Relaxed structures: Ag(111) on NaCl(001) (rock salt structure)

The metal film is strained to fit the substrate, and the learned potential PET-MAD placed it. DFT then relaxed the substrate's upper half and the film's two nearest planes, with the rest of the film rigid.

The substrate's slab alone (21 Cl and 21 Na atoms), relaxed in r2SCAN+rVV10:
42
Lattice="3.9366 7.8732 0 -11.8098 3.9366 0 0 0 26.9092" pbc="T T F"
Cl 0.001 0 5.5
Cl -7.872 3.937 5.5
Cl -3.935 3.937 5.5
Cl 0.001 3.937 5.5
Cl -7.872 7.873 5.5
Cl -3.935 7.873 5.5
Cl 0.001 7.873 5.5
Na -5.903 1.969 5.595
Na -1.966 1.969 5.595
Na -9.84 5.905 5.595
Na -5.903 5.905 5.595
Na -1.966 5.905 5.595
Na 1.97 5.905 5.595
Na -5.903 9.842 5.595
Na 0 0 8.342
Cl -5.905 1.968 8.342
Cl -1.968 1.968 8.342
Na -7.873 3.937 8.342
Na -3.937 3.937 8.342
Na 0 3.937 8.342
Cl -9.841 5.905 8.342
Cl -5.905 5.905 8.342
Cl -1.968 5.905 8.342
Cl 1.968 5.905 8.342
Na -7.873 7.873 8.342
Na -3.937 7.873 8.342
Na 0 7.873 8.342
Cl -5.905 9.841 8.342
Na -5.893 1.976 11.089
Na -1.956 1.976 11.089
Na -9.83 5.913 11.089
Na -5.893 5.913 11.089
Na -1.956 5.913 11.089
Na 1.98 5.913 11.089
Na -5.893 9.849 11.089
Cl -11.8 3.943 11.181
Cl -7.863 3.943 11.181
Cl -3.926 3.943 11.181
Cl 0.01 3.943 11.181
Cl -7.863 7.88 11.181
Cl -3.926 7.88 11.181
Cl 0.01 7.88 11.181

The strained film alone (60 Ag atoms), relaxed in r2SCAN+rVV10:
60
Lattice="3.9366 7.8732 0 -11.8098 3.9366 0 0 0 26.9092" pbc="T T F"
Ag -4.614 1.964 13.512
Ag -1.727 2.227 13.512
Ag 1.159 2.489 13.512
Ag -9.076 4.064 13.512
Ag -6.189 4.326 13.512
Ag -3.302 4.589 13.512
Ag -0.415 4.851 13.512
Ag 2.472 5.113 13.512
Ag -7.764 6.688 13.512
Ag -4.877 6.951 13.512
Ag -1.99 7.213 13.512
Ag 0.897 7.475 13.512
Ag 3.784 7.738 13.512
Ag -6.451 9.312 13.512
Ag -3.565 9.575 13.512
Ag -3.075 1.269 15.852
Ag -0.188 1.531 15.852
Ag -7.537 3.368 15.852
Ag -4.65 3.63 15.852
Ag -1.763 3.893 15.852
Ag 1.124 4.155 15.852
Ag -9.111 5.73 15.852
Ag -6.224 5.992 15.852
Ag -3.338 6.255 15.852
Ag -0.451 6.517 15.852
Ag 2.436 6.78 15.852
Ag -7.799 8.354 15.852
Ag -4.912 8.617 15.852
Ag -2.025 8.879 15.852
Ag -6.487 10.979 15.852
Ag -1.503 0.562 18.182
Ag -5.965 2.662 18.182
Ag -3.078 2.924 18.182
Ag -0.191 3.186 18.182
Ag -10.426 4.761 18.182
Ag -7.539 5.024 18.182
Ag -4.653 5.286 18.182
Ag -1.766 5.548 18.182
Ag 1.121 5.811 18.182
Ag -9.114 7.385 18.182
Ag -6.227 7.648 18.182
Ag -3.34 7.91 18.182
Ag -0.453 8.173 18.182
Ag -7.802 10.01 18.182
Ag -4.915 10.272 18.182
Ag -4.478 1.962 20.535
Ag -1.591 2.224 20.535
Ag -8.939 4.061 20.535
Ag -6.052 4.324 20.535
Ag -3.165 4.586 20.535
Ag -0.279 4.849 20.535
Ag -10.514 6.423 20.535
Ag -7.627 6.686 20.535
Ag -4.74 6.948 20.535
Ag -1.853 7.21 20.535
Ag 1.034 7.473 20.535
Ag -9.201 9.047 20.535
Ag -6.315 9.31 20.535
Ag -3.428 9.572 20.535
Ag -7.889 11.672 20.535
